Relaxed point defects in Ba3CaSn2O6 (P-3m1)

Each is one defect in a periodic cell, named by the atoms that it adds and removes. Nearby atoms may have rearranged, and its site needn't be the most stable one. Unless it was free, the lattice is the bulk crystal's, which may come from another functional.

O in place of one Ba atom (Ba17Ca6O37Sn12, charge -4), loosely relaxed in r2SCAN:
72
Lattice="9.1741 5.2967 0 0 10.5934 0 0 0 14.1349" pbc="T T T"
Ba 3.023 5.166 0.005
Sn 6.184 7.012 1.061
Sn 3.159 12.236 1.064
Sn 9.16 12.319 1.089
O 1.675 6.419 2.107
O 5.679 8.725 2.099
O 4.856 5.904 2.18
O 7.981 11.054 2.19
O 3.099 3.37 2.267
O 7.694 6.587 2.342
O 4.867 11.767 2.319
Ba 0.265 3.339 2.383
O 1.892 11.279 2.368
O 8.834 13.856 2.37
Ba 3.023 8.819 2.576
Ba 6.086 14.081 2.622
Ca 0.013 10.546 3.43
Ca 3.116 5.25 3.525
Ca 6.202 10.492 3.525
Ba 0.022 6.954 4.44
Ba 6.128 7.04 4.434
Ba 3.162 12.314 4.438
O 0.344 1.75 4.94
O 1.35 4.567 4.882
O 3.322 7.072 4.947
O 1.414 9.336 4.945
O 4.52 4.119 5.029
O 7.436 4.649 4.962
O 7.54 9.336 5.015
O 4.398 9.855 4.957
O 6.459 12.38 4.995
Sn 0.047 3.455 5.981
Sn 3.038 8.774 6.02
Sn 6.164 14.101 6.052
Ba 3.017 5.246 7.078
Ba 6.082 10.553 7.064
Ba 9.16 15.869 7.061
Sn 6.038 7.015 8.089
Sn 9.117 12.358 8.099
Sn 2.958 1.742 8.158
O 7.685 6.457 9.128
O 5.733 8.734 9.139
O 4.619 11.744 9.145
O 2.686 3.45 9.222
O 4.726 5.896 9.178
O 1.56 6.462 9.186
O 1.674 11.181 9.216
O 7.75 11.281 9.151
O 8.795 14.05 9.162
Ba 6.002 3.479 9.683
Ba 2.996 8.801 9.694
Ba 9.057 8.846 9.696
Ca 2.968 5.267 10.64
Ca 5.981 10.599 10.595
Ca 9.082 5.262 10.69
Ba 6.134 7.073 11.521
Ba 9.068 12.33 11.539
Ba 2.793 1.766 11.759
O 0.11 1.94 11.757
O 7.198 4.595 11.753
O 1.423 9.251 11.799
O 7.412 9.408 11.774
O 1.14 4.724 11.937
O 4.368 3.991 11.988
O 3.398 7.076 11.979
O 4.265 9.906 11.96
O 6.391 12.39 12.019
Sn 6.074 3.535 13.055
Sn 2.945 8.779 13.056
Sn 9.044 8.786 13.077
O 1.705 2.883 14.097
Ba 6.095 10.526 14.132

O in place of one Ba atom (Ba17Ca6O37Sn12, charge -1, atomic moments summing to 0.7 μB), loosely relaxed in r2SCAN:
72
Lattice="9.1741 5.2967 0 0 10.5934 0 0 0 14.1349" pbc="T T T"
Ba 6.184 10.569 0.018
Ba 3.154 5.279 0.05
O 8.026 8.405 0.294
Sn 0.008 7.08 1.086
Sn 3.04 12.277 1.075
Sn 6.323 7.086 1.17
O 2.775 3.45 2.095
O 4.873 5.93 2.068
O 1.663 6.426 2.114
O 5.695 8.76 2.064
O 4.789 11.819 2.056
O 7.905 11.168 2.158
O 1.928 11.228 2.384
O 8.884 13.906 2.365
O 7.69 6.509 2.454
Ba 0.063 3.477 2.612
Ba 3.006 8.788 2.596
Ba 6.209 14.117 2.595
Ca 3.091 5.262 3.514
Ca 0.061 10.546 3.492
Ca 6.131 10.559 3.499
Ba 0.02 7.004 4.467
Ba 6.109 7.014 4.507
Ba 3.126 12.342 4.451
O 4.54 4.134 4.913
O 1.374 4.591 4.943
O 3.364 7.073 4.918
O 7.573 9.356 4.904
O 4.391 9.888 4.911
O 6.408 12.383 4.924
O 0.38 1.783 4.973
O 7.459 4.616 4.976
O 1.434 9.336 4.976
Sn 0.023 3.488 6.001
Sn 3.079 8.77 6.006
Sn 6.13 14.088 6.014
Ba 6.108 10.552 7.037
Ba 3.054 5.249 7.069
Ba 0.017 10.531 7.054
Sn 0.016 7.013 8.127
Sn 6.091 6.987 8.115
Sn 3.041 12.326 8.127
O 7.819 11.205 9.137
O 2.716 3.416 9.241
O 7.751 6.462 9.163
O 5.809 8.713 9.154
O 1.751 11.149 9.155
O 4.665 11.728 9.193
O 8.846 14.002 9.19
O 4.779 5.91 9.259
O 1.58 6.378 9.284
Ba 9.144 8.776 9.514
Ba 3.066 8.742 9.668
Ba 6.101 14.065 9.663
Ca 0.007 10.519 10.646
Ca 6.097 10.564 10.555
Ca 3.041 5.22 10.667
Ba 6.081 7.022 11.493
Ba 3.11 12.222 11.524
Ba 9.149 12.376 11.541
O 0.471 1.86 11.746
O 7.58 9.348 11.727
O 7.281 4.626 11.753
O 1.534 9.25 11.771
O 4.427 3.972 12.018
O 3.439 7.035 12.047
O 4.425 9.847 12.004
O 6.444 12.377 12.005
O 1.275 4.709 12.36
Sn 9.076 8.674 12.815
Sn 6.164 14.137 13.04
Sn 3.015 8.784 13.062

O in place of one Ba atom (Ba17Ca6O37Sn12, charge -3, atomic moments summing to 0.7 μB), loosely relaxed in r2SCAN:
72
Lattice="9.1741 5.2967 0 0 10.5934 0 0 0 14.1349" pbc="T T T"
O 1.579 2.826 0.002
Ba 3.015 5.173 0.009
Ba 6.071 10.551 0.01
Sn 6.189 7.016 1.064
Sn 3.114 12.284 1.097
Sn 9.159 12.324 1.077
O 4.834 5.905 2.134
O 1.659 6.412 2.106
O 5.688 8.726 2.095
O 7.955 11.045 2.14
O 4.832 11.748 2.226
O 3.052 3.38 2.285
O 7.687 6.576 2.345
O 1.903 11.259 2.367
O 8.819 13.855 2.352
Ba 0.205 3.368 2.452
Ba 3.021 8.802 2.593
Ba 6.094 14.096 2.622
Ca 0.012 10.54 3.428
Ca 3.105 5.265 3.53
Ca 6.179 10.502 3.516
Ba 0.01 6.965 4.435
Ba 6.115 7.038 4.436
Ba 3.15 12.317 4.47
O 0.346 1.763 4.931
O 1.344 4.572 4.886
O 3.324 7.076 4.948
O 1.412 9.338 4.941
O 4.396 9.862 4.945
O 4.519 4.136 5.013
O 7.438 4.638 4.951
O 7.55 9.348 4.98
O 6.421 12.379 4.957
Sn 0.038 3.462 5.983
Sn 3.039 8.78 6.014
Sn 6.154 14.094 6.033
Ba 3.019 5.248 7.076
Ba 6.087 10.552 7.063
Ba 9.162 15.863 7.054
Sn 6.052 7.025 8.103
Sn 9.118 12.342 8.11
Sn 2.983 1.736 8.155
O 7.697 6.445 9.129
O 2.696 3.437 9.232
O 4.736 5.911 9.192
O 1.571 6.461 9.189
O 5.788 8.735 9.182
O 1.688 11.178 9.204
O 7.766 11.26 9.183
O 4.616 11.721 9.189
O 8.794 14.039 9.164
Ba 9.079 8.836 9.644
Ba 6.008 3.477 9.691
Ba 3.022 8.797 9.696
Ca 2.987 5.273 10.633
Ca 6.013 10.589 10.615
Ca 9.094 5.251 10.665
Ba 6.125 7.043 11.517
Ba 9.075 12.369 11.529
Ba 2.835 1.741 11.703
O 0.13 1.937 11.713
O 7.218 4.591 11.759
O 1.444 9.268 11.79
O 1.155 4.733 11.929
O 7.436 9.41 11.911
O 4.369 3.998 12
O 3.404 7.073 12.024
O 4.287 9.922 11.994
O 6.385 12.388 12.028
Sn 9.108 8.77 13.002
Sn 6.08 3.539 13.056
Sn 2.945 8.794 13.063

O in place of one Sn atom (Ba18Ca6O37Sn11, charge -2), loosely relaxed in r2SCAN:
72
Lattice="9.1741 5.2967 0 0 10.5934 0 0 0 14.1349" pbc="T T T"
Ba 3.053 5.267 0.008
Ba 6.172 10.569 0.032
Sn 3.097 12.376 1.03
Sn 0.005 6.985 1.059
Sn 6.2 7.091 1.07
O 4.839 5.918 2.01
O 1.825 11.156 2.03
O 8.865 14.036 2.028
O 1.7 6.526 2.074
O 4.749 11.784 2.071
O 2.823 3.448 2.166
O 7.762 6.421 2.174
O 5.824 8.756 2.182
O 7.896 11.217 2.232
Ba 3.103 8.812 2.61
Ba 6.17 14.149 2.633
Ba 0.141 3.491 3.118
Ca 3.141 5.358 3.503
Ca 0.098 10.516 3.481
Ca 6.094 10.611 3.544
Ba 3.098 1.837 4.462
Ba 0.033 6.98 4.495
Ba 6.229 7.063 4.531
O 0.603 1.616 4.819
O 4.59 4.184 4.914
O 7.509 4.627 4.927
O 1.474 4.902 4.905
O 3.569 7.19 4.877
O 1.457 9.233 4.869
O 4.337 10.039 4.927
O 6.422 12.447 4.911
O 7.49 9.453 5.041
Sn 3.095 8.822 5.99
Sn 6.177 14.142 6.016
O 7.473 8.597 6.286
Ba 0.017 0.289 6.863
Ba 2.955 5.26 6.904
Ba 6.135 10.629 7.055
Sn 6.019 7.002 8.133
Sn -0.001 7.126 8.118
Sn 3.082 12.362 8.118
O 7.762 6.567 9.144
O 2.651 3.471 9.153
O 1.629 6.511 9.193
O 5.756 8.747 9.198
O 1.77 11.231 9.193
O 7.873 11.241 9.188
O 4.668 11.839 9.287
O 8.843 14.038 9.29
O 4.861 5.906 9.416
Ba 9.108 8.856 9.573
Ba 3.046 8.817 9.68
Ba 6.133 14.132 9.707
Ca 9.163 5.319 10.544
Ca 3.04 5.279 10.583
Ca 6.114 10.594 10.593
Ba 3.023 1.762 11.507
Ba 0.018 7.054 11.496
Ba 6.122 7.085 11.507
O 0.292 1.84 11.953
O 4.468 4.048 12.006
O 1.303 4.632 11.956
O 7.411 4.672 11.985
O 3.338 7.121 12.017
O 1.444 9.434 12
O 7.566 9.421 11.96
O 4.389 9.934 12.007
O 6.468 12.415 12.014
Sn 0.003 3.526 13.063
Sn 3.063 8.83 13.097
Sn 6.12 14.117 13.083
Ba 0.013 0.021 14.132

O in place of one Sn atom (Ba18Ca6O37Sn11, charge -1, atomic moments summing to 0.8 μB), loosely relaxed in r2SCAN:
72
Lattice="9.1741 5.2967 0 0 10.5934 0 0 0 14.1349" pbc="T T T"
Ba 6.182 10.579 0.04
Sn 3.112 12.365 1.036
Sn 0.002 6.966 1.066
Sn 6.198 7.085 1.064
O 4.848 5.915 2.033
O 1.832 11.14 2.022
O 8.864 14.026 2.02
O 1.715 6.536 2.063
O 4.756 11.757 2.101
O 2.803 3.434 2.168
O 7.758 6.394 2.159
O 5.871 8.726 2.236
O 7.91 11.207 2.282
Ba 3.125 8.806 2.615
Ba 6.173 14.11 2.607
Ba 0.125 3.478 3.105
Ca 3.114 5.335 3.496
Ca 0.109 10.507 3.465
Ca 6.101 10.585 3.577
Ba 3.077 1.806 4.457
Ba 6.198 6.933 4.467
Ba 0.056 7.041 4.484
O 0.568 1.619 4.809
O 4.598 4.164 4.896
O 7.521 4.583 4.92
O 1.413 4.906 4.89
O 3.576 7.16 4.899
O 1.499 9.263 4.875
O 4.364 10.035 4.965
O 6.451 12.402 4.964
O 7.389 9.222 5.241
Sn 3.123 8.806 5.999
Sn 6.173 14.125 6.021
O 7.504 8.437 6.474
Ba 0.047 0.269 6.848
Ba 2.915 5.244 6.891
Ba 6.108 10.661 7.11
Sn 3.082 1.786 8.12
Sn 6.045 7.128 8.129
Sn 9.163 12.439 8.118
O 2.659 3.495 9.142
O 7.76 6.602 9.051
O 1.613 6.521 9.194
O 5.743 8.796 9.213
O 1.764 11.253 9.189
O 7.864 11.261 9.196
O 4.848 5.951 9.255
O 4.676 11.859 9.278
O 8.844 14.06 9.285
Ba 9.142 8.889 9.59
Ba 6.133 3.556 9.674
Ba 3.013 8.849 9.681
Ca 9.159 5.341 10.535
Ca 3.048 5.308 10.553
Ca 6.11 10.63 10.621
Ba 3.024 1.787 11.5
Ba 0.011 7.07 11.518
Ba 6.115 7.11 11.517
O 0.284 1.863 11.922
O 4.486 4.09 11.945
O 1.313 4.65 11.94
O 7.398 4.706 11.952
O 3.371 7.141 11.977
O 1.439 9.438 11.98
O 7.559 9.426 11.964
O 4.384 9.964 12.011
O 6.466 12.445 12.01
Sn 0.012 3.539 13.056
Sn 6.113 3.56 13.064
Sn 3.062 8.836 13.077
Ba 0.014 0.015 14.124
Ba 3.059 5.276 14.13

O in place of one Sn atom (Ba18Ca6O37Sn11, charge +1, atomic moments summing to 0.8 μB), loosely relaxed in r2SCAN:
72
Lattice="9.1741 5.2967 0 0 10.5934 0 0 0 14.1349" pbc="T T T"
Sn 3.052 1.775 1.059
Sn 0.001 7.076 1.069
Sn 6.183 7.098 1.072
O 3.442 3.489 2.073
O 1.362 5.988 2.105
O 4.505 6.543 2.069
O 4.402 11.261 2.119
O 1.453 1.233 2.215
O 7.431 5.943 2.179
O 0.306 8.778 2.167
O 6.456 8.776 2.168
O 7.619 11.731 2.228
Ba 3.035 8.868 2.619
Ba 6.166 14.11 2.629
Ba 0.109 3.592 2.747
Ca 3.118 5.332 3.463
Ca 9.171 5.307 3.53
Ca 6.079 10.588 3.516
Ba 3.116 1.856 4.463
Ba 0.044 7.055 4.452
Ba 5.969 7.1 4.461
O 1.78 4.146 4.815
O 4.853 4.601 4.872
O 2.775 7.188 4.89
O 4.65 9.469 4.939
O 1.724 10.042 4.944
O 8.614 7.323 5.032
O 7.785 9.571 5.012
O 5.975 12.386 4.962
O 7.809 14.728 4.968
O 8.47 8.55 5.8
Sn 3.022 8.881 6.011
Sn 6.168 14.131 6.018
Ba 2.965 5.224 6.937
Ba 9.172 5.321 7.092
Ba 6.1 10.553 7.096
Sn 6.059 7.033 8.121
Sn 3.063 12.341 8.113
Sn 9.172 12.361 8.108
O 2.675 3.458 9.148
O 7.758 6.524 9.14
O 1.609 6.482 9.199
O 5.785 8.75 9.192
O 1.744 11.226 9.194
O 7.861 11.203 9.159
O 4.682 11.796 9.215
O 8.848 14.058 9.18
O 4.823 5.91 9.257
Ba 9.155 8.826 9.635
Ba 3.046 8.813 9.686
Ba 6.112 14.118 9.682
Ca 3.048 5.278 10.564
Ca 9.164 5.297 10.587
Ca 6.111 10.591 10.597
Ba 3.042 1.756 11.496
Ba 0.007 7.054 11.498
Ba 6.11 7.064 11.497
O 0.299 1.832 11.98
O 4.484 4.077 11.978
O 1.307 4.639 11.979
O 7.426 4.666 11.989
O 3.368 7.129 11.987
O 1.427 9.408 11.984
O 7.558 9.404 11.971
O 4.38 9.953 12.009
O 6.454 12.42 11.993
Sn 3.055 8.831 13.069
Sn 9.171 8.822 13.057
Sn 6.12 14.122 13.062
Ba 0.001 0.012 14.122
Ba 3.073 5.306 14.1
Ba 6.142 10.596 14.129

Ba in place of one O atom (Ba19Ca6O35Sn12, charge +2), loosely relaxed in r2SCAN:
72
Lattice="9.1741 5.2967 0 0 10.5934 0 0 0 14.1349" pbc="T T T"
Sn 2.999 1.76 0.966
Sn 0.01 7.072 1.001
Sn 6.172 7.149 1.197
O 4.338 11.147 1.916
O 1.43 6.054 2.041
O 1.462 1.106 2.119
O 7.424 5.821 2.071
O 0.272 8.76 2.128
O 7.605 11.705 2.123
O 3.302 3.375 2.174
O 4.537 6.372 2.18
Ba 0.198 3.454 2.442
Ba 6.149 14.105 2.529
O 6.634 8.597 2.621
Ba 2.999 8.7 2.57
Ca 5.973 10.66 3.198
Ca 0.015 0.047 3.522
Ca 2.923 5.184 3.558
Ba 5.912 6.556 4.441
Ba 0.089 7.288 4.403
Ba 3.398 12.092 4.406
O 0.697 4.745 4.701
O 4.638 4.191 4.879
O 3.032 7.069 4.923
O 8.783 7.254 4.86
O 4.736 9.566 4.932
O 1.721 9.773 4.892
O 7.584 14.891 4.891
O 6.292 12.173 4.952
Ba 7.447 9.341 5.34
Sn 1.012 3.111 5.999
Sn 3.151 8.81 6.007
Sn 6.151 13.956 6.001
Ba 9.139 5.314 7.096
Ba 3.064 5.402 7.191
Ba 5.781 10.871 7.54
Sn 6.112 7.154 8.121
Sn 9.097 12.384 8.111
Sn 3.03 1.773 8.161
O 0.258 8.814 9.14
O 1.368 1.233 9.161
O 3.307 3.52 9.155
O 1.299 6.046 9.204
O 7.406 6.009 9.179
O 4.491 6.505 9.169
O 6.366 8.849 9.218
O 7.491 11.856 9.275
O 4.272 11.302 9.467
Ba 9.169 8.883 9.633
Ba 6.089 3.635 9.722
Ba 3 8.83 9.731
Ca 3.041 5.336 10.615
Ca 9.154 5.341 10.589
Ca 6.098 10.63 10.719
Ba 3.002 1.81 11.538
Ba 0.001 7.106 11.502
Ba 6.112 7.106 11.537
O 1.623 4.157 11.968
O 4.812 4.696 11.976
O 2.761 7.156 11.995
O 8.849 7.165 11.971
O 1.739 9.95 11.962
O 7.875 9.988 11.982
O 7.724 14.737 11.971
O 4.697 9.405 12.073
O 5.785 12.458 12.073
Sn 0.013 3.559 13.046
Sn 6.117 3.592 13.089
Sn 3.029 8.846 13.101
Ba 6.161 10.629 14.003
Ba 3.095 5.325 14.109
Ba 9.165 15.872 14.097

Ba in place of one O atom (Ba19Ca6O35Sn12, charge +3, atomic moments summing to 0.6 μB), relaxed in r2SCAN:
72
Lattice="9.1741 5.2967 0 0 10.5934 0 0 0 14.1349" pbc="T T T"
Sn 2.97 1.772 0.957
Sn 0.006 7.075 0.992
Sn 6.189 7.187 1.243
O 4.301 11.167 1.93
O 1.442 1.128 2.138
O 7.412 5.825 2.094
O 1.412 6.057 2.056
O 0.242 8.751 2.144
O 7.611 11.667 2.105
O 3.271 3.383 2.174
O 4.54 6.393 2.185
Ba 0.218 3.493 2.402
Ba 6.153 14.082 2.504
Ba 2.976 8.704 2.572
O 6.676 8.575 2.748
Ca 5.948 10.686 3.168
Ca 2.936 5.21 3.527
Ca 9.173 5.329 3.52
Ba 0.091 7.258 4.396
Ba 3.294 12.102 4.369
Ba 5.867 6.475 4.458
O 0.816 4.662 4.728
O 4.576 4.126 4.887
O 3.065 7.068 4.921
O 4.719 9.617 4.924
O 1.704 9.753 4.881
O 6.307 12.148 4.922
O 7.546 14.885 4.88
O 8.963 7.222 4.997
Ba 7.37 9.253 5.238
Sn 3.152 8.818 5.992
Sn 6.13 13.914 5.987
Sn 0.955 3.189 6.152
Ba 9.133 15.824 7.108
Ba 3.136 5.452 7.219
Ba 5.804 10.85 7.51
Sn 6.135 7.165 8.125
Sn 9.108 12.371 8.114
Sn 3.03 1.791 8.15
O 1.354 1.253 9.124
O 3.333 3.526 9.15
O 1.316 6.019 9.176
O 7.42 6.004 9.159
O 4.518 6.536 9.189
O 0.266 8.792 9.16
O 6.414 8.86 9.201
O 7.502 11.841 9.262
O 4.27 11.303 9.418
Ba 6.102 3.631 9.723
Ba 3.002 8.84 9.736
Ba 9.171 8.894 9.68
Ca 3.053 5.342 10.618
Ca 9.154 5.349 10.585
Ca 6.1 10.636 10.701
Ba 3.006 1.814 11.531
Ba 0.002 7.115 11.502
Ba 6.116 7.115 11.544
O 1.62 4.167 11.96
O 4.813 4.712 11.987
O 2.755 7.164 11.994
O 8.855 7.178 11.972
O 1.732 9.964 11.957
O 7.867 9.989 11.983
O 5.779 12.472 12.047
O 7.722 14.752 11.971
O 4.689 9.42 12.054
Sn 0.015 3.572 13.05
Sn 6.116 3.596 13.084
Sn 3.025 8.861 13.089
Ba 6.141 10.66 13.968
Ba 3.093 5.335 14.09
Ba 9.156 5.286 14.087

Ca in place of one O atom (Ba18Ca7O35Sn12, charge +2), loosely relaxed in r2SCAN:
72
Lattice="9.1741 5.2967 0 0 10.5934 0 0 0 14.1349" pbc="T T T"
Sn 2.965 1.777 0.98
Sn 0.021 7.082 1.023
Sn 6.19 7.235 1.256
O 3.416 3.455 2.03
O 4.288 11.206 2.01
O 7.372 5.825 2.102
O 1.342 6.017 2.146
O 4.512 6.487 2.142
O 7.582 11.672 2.083
O 1.406 1.241 2.194
O 0.244 8.754 2.182
Ba 0.132 3.561 2.548
Ba 6.187 14.014 2.481
Ba 2.986 8.771 2.632
O 6.597 8.611 2.798
Ca 5.934 10.74 3.277
Ca 3.015 5.222 3.451
Ca 9.15 5.343 3.536
Ba 5.866 6.292 4.429
Ba 3.108 12.362 4.447
Ba 0.05 7.163 4.451
O 1.625 3.99 4.686
O 4.675 4.094 4.854
O 2.951 7.055 4.937
O 1.718 9.838 4.9
O 7.623 14.793 4.869
O 8.51 7.272 4.985
O 4.739 9.507 4.98
O 6.303 12.153 4.962
Ca 6.869 8.823 5.064
Sn 3.1 8.806 6.021
Sn 6.189 13.892 6.017
Sn 0.355 3.427 6.174
Ba 0.009 0.032 7.108
Ba 3.078 5.288 7.147
Ba 5.98 10.783 7.403
Sn 3.046 1.839 8.107
Sn 6.114 7.174 8.11
Sn 9.173 12.43 8.109
O 4.811 5.989 9.118
O 7.743 6.567 9.147
O 2.777 3.522 9.22
O 1.623 6.504 9.172
O 1.743 11.293 9.177
O 7.848 11.339 9.23
O 8.883 14.12 9.219
O 5.782 8.821 9.256
O 4.66 11.852 9.318
Ba 0.03 3.601 9.681
Ba 6.119 3.602 9.701
Ba 3.027 8.892 9.708
Ca 3.079 5.364 10.597
Ca 9.168 5.373 10.589
Ca 6.119 10.66 10.657
Ba 3.038 1.833 11.488
Ba 0.018 7.123 11.499
Ba 6.139 7.156 11.523
O 0.274 1.899 11.983
O 4.503 4.172 11.981
O 1.335 4.706 11.973
O 7.417 4.746 11.994
O 3.404 7.195 11.996
O 1.432 9.465 11.986
O 7.563 9.48 12.011
O 4.374 10.01 12.036
O 6.455 12.492 12.023
Sn 0.031 3.597 13.072
Sn 6.12 3.611 13.073
Sn 3.043 8.882 13.092
Ba 6.136 10.686 13.976
Ba 9.159 5.324 14.091
Ba 3.092 5.352 14.077

Ca in place of one O atom (Ba18Ca7O35Sn12, charge -2), loosely relaxed in r2SCAN:
72
Lattice="9.1741 5.2967 0 0 10.5934 0 0 0 14.1349" pbc="T T T"
Sn 2.985 12.303 1.005
Sn 9.163 12.28 1.006
Sn 6.135 7.152 1.139
O 3.341 3.417 2.027
O 7.301 5.71 1.958
O 4.431 6.441 2.029
O 1.377 1.147 2.109
O 1.308 5.939 2.122
O 0.287 8.689 2.063
O 4.312 11.203 2.106
O 7.56 11.614 2.092
Ba 0.057 3.429 2.638
O 6.513 8.549 2.611
Ba 2.986 8.751 2.631
Ba 6.112 13.89 2.554
Ca 5.964 10.605 3.397
Ca 2.948 5.188 3.473
Ca 9.096 15.827 3.466
Ba 5.825 6.297 4.318
Ba 9.167 12.478 4.495
Ba 3.054 1.806 4.564
O 1.55 3.921 4.652
O 8.367 6.989 4.681
O 7.582 14.632 4.694
O 4.611 4.112 4.779
O 1.763 9.796 4.798
O 2.929 7.064 4.881
O 6.192 12.196 4.923
O 4.86 9.344 4.989
Ca 7.076 8.556 5.318
Sn 3.13 8.803 6.016
Sn 6.104 13.986 6.067
Sn 0.436 4.19 6.423
Ba 9.104 5.54 7
Ba 3.344 5.404 7.176
Ba 5.957 10.8 7.306
Sn 3.055 1.882 8.096
Sn 0.09 7.228 8.055
Sn 6.174 7.187 8.098
O 7.775 11.617 9.194
O 3.349 3.57 9.252
O 4.716 6.372 9.32
O 7.617 6.362 9.296
O 1.604 6.517 9.255
O 4.412 11.438 9.326
O 9.169 14.204 9.265
O 1.532 1.287 9.362
O 6.17 8.84 9.365
Ba 6.171 3.736 9.598
Ba 3.125 8.893 9.695
Ba 9.11 8.852 9.673
Ca 0.035 0.118 10.601
Ca 3.081 5.395 10.601
Ca 6.151 10.697 10.616
Ba 3.114 1.907 11.448
Ba 0.033 7.196 11.42
Ba 6.157 7.17 11.512
O 1.446 4.444 11.918
O 4.596 4.38 12.033
O 7.552 4.503 11.987
O 1.546 9.628 11.987
O 4.525 9.787 12.038
O 6.176 12.477 12.01
O 3.165 7.166 12.082
O 9.117 7.174 12.109
O 7.668 9.725 12.06
Sn 0.026 3.622 13.121
Sn 6.125 3.591 13.09
Sn 3.059 8.898 13.123
Ba 6.12 10.653 14.012
Ba 3.053 5.3 14.091
Ba 9.149 15.873 14.083

Ca in place of one O atom (Ba18Ca7O35Sn12, charge +1, atomic moments summing to 0.4 μB), loosely relaxed in r2SCAN:
72
Lattice="9.1741 5.2967 0 0 10.5934 0 0 0 14.1349" pbc="T T T"
Sn 2.976 1.758 0.972
Sn 0.014 7.074 1.026
Sn 6.183 7.226 1.246
O 3.418 3.451 1.997
O 4.301 11.204 2.021
O 7.364 5.809 2.086
O 1.335 6.011 2.146
O 4.498 6.479 2.123
O 7.573 11.661 2.079
O 1.409 1.221 2.171
O 0.241 8.751 2.175
Ba 6.179 13.993 2.489
Ba 0.122 3.538 2.581
Ba 2.985 8.768 2.629
O 6.576 8.591 2.789
Ca 5.942 10.718 3.303
Ca 3.006 5.206 3.447
Ca 9.147 5.349 3.537
Ba 5.853 6.283 4.424
Ba 3.093 12.357 4.448
Ba 0.027 7.175 4.471
O 1.653 3.927 4.651
O 4.672 4.081 4.81
O 2.942 7.062 4.918
O 8.554 7.283 4.932
O 1.726 9.839 4.892
O 6.297 12.182 4.945
O 7.622 14.8 4.866
O 4.747 9.492 4.989
Ca 6.892 8.771 5.1
Sn 3.099 8.803 6.025
Sn 6.173 13.918 6.022
Sn 0.339 3.561 6.201
Ba 3.128 5.317 7.15
Ba 9.139 5.398 7.1
Ba 6.034 10.78 7.386
Sn 3.054 1.849 8.108
Sn 0.016 7.141 8.102
Sn 6.13 7.176 8.094
O 2.813 3.525 9.238
O 4.804 6.048 9.211
O 7.706 6.524 9.212
O 1.639 6.551 9.195
O 1.739 11.31 9.18
O 7.878 11.322 9.23
O 8.864 14.121 9.229
O 5.759 8.825 9.268
O 4.666 11.854 9.31
Ba 0.022 3.579 9.638
Ba 6.119 3.641 9.689
Ba 3.048 8.886 9.697
Ca 3.073 5.376 10.602
Ca 9.17 5.361 10.592
Ca 6.121 10.659 10.642
Ba 3.045 1.84 11.483
Ba 0.015 7.122 11.486
Ba 6.121 7.145 11.502
O 0.287 1.89 11.983
O 4.501 4.17 11.996
O 1.328 4.707 11.976
O 7.422 4.735 12.016
O 3.391 7.198 12.027
O 1.433 9.461 11.994
O 7.556 9.475 12.005
O 4.372 10.016 12.038
O 6.452 12.486 12.019
Sn 0.023 3.589 13.061
Sn 6.118 3.598 13.08
Sn 3.044 8.893 13.106
Ba 6.135 10.678 13.974
Ba 3.084 5.346 14.078
Ba 9.16 5.317 14.092

Ca in place of one O atom (Ba18Ca7O35Sn12, charge -1, atomic moments summing to 0.4 μB), loosely relaxed in r2SCAN:
72
Lattice="9.1741 5.2967 0 0 10.5934 0 0 0 14.1349" pbc="T T T"
Sn 2.989 12.309 1
Sn 9.158 12.285 1.017
Sn 6.14 7.151 1.141
O 3.346 3.414 2.043
O 7.301 5.706 1.965
O 4.435 6.443 2.033
O 1.381 1.156 2.11
O 1.31 5.942 2.124
O 0.292 8.689 2.082
O 4.308 11.201 2.105
O 7.557 11.622 2.116
Ba 6.108 13.892 2.538
Ba 0.057 3.44 2.634
O 6.517 8.548 2.615
Ba 2.992 8.754 2.605
Ca 5.958 10.601 3.399
Ca 2.946 5.192 3.475
Ca 9.1 15.833 3.46
Ba 5.823 6.302 4.3
Ba 3.022 1.818 4.508
Ba 0.016 7.176 4.488
O 1.536 3.949 4.671
O 8.38 6.973 4.696
O 7.584 14.642 4.724
O 4.602 4.126 4.824
O 1.791 9.844 4.824
O 2.918 7.079 4.881
O 6.105 12.203 4.933
O 4.883 9.318 5.017
Ca 7.095 8.547 5.297
Sn 3.133 8.802 6.008
Sn 6.125 13.965 6.035
Sn 0.405 4.199 6.436
Ba 9.118 5.542 7.004
Ba 3.309 5.428 7.175
Ba 5.999 10.782 7.32
Sn 3.047 1.89 8.106
Sn 0.09 7.221 8.06
Sn 6.178 7.197 8.11
O 3.34 3.575 9.224
O 7.791 11.58 9.194
O 1.542 1.224 9.318
O 7.614 6.34 9.269
O 4.722 6.355 9.297
O 1.618 6.532 9.253
O 6.133 8.847 9.335
O 4.437 11.475 9.298
O 9.13 14.195 9.264
Ba 6.182 3.723 9.649
Ba 3.108 8.894 9.716
Ba 9.115 8.852 9.686
Ca 0.03 0.106 10.604
Ca 3.088 5.397 10.602
Ca 6.147 10.692 10.622
Ba 0.032 7.179 11.426
Ba 3.111 1.898 11.459
Ba 6.151 7.163 11.519
O 1.441 4.461 11.915
O 4.596 4.368 12.03
O 7.54 4.522 11.996
O 1.539 9.607 11.982
O 4.503 9.823 12.035
O 6.195 12.481 11.997
O 3.207 7.174 12.073
O 9.16 7.171 12.086
O 7.652 9.691 12.052
Sn 0.028 3.615 13.109
Sn 6.123 3.584 13.095
Sn 3.059 8.899 13.127
Ba 6.121 10.655 14.013
Ba 3.052 5.306 14.092
Ba 9.154 15.873 14.083
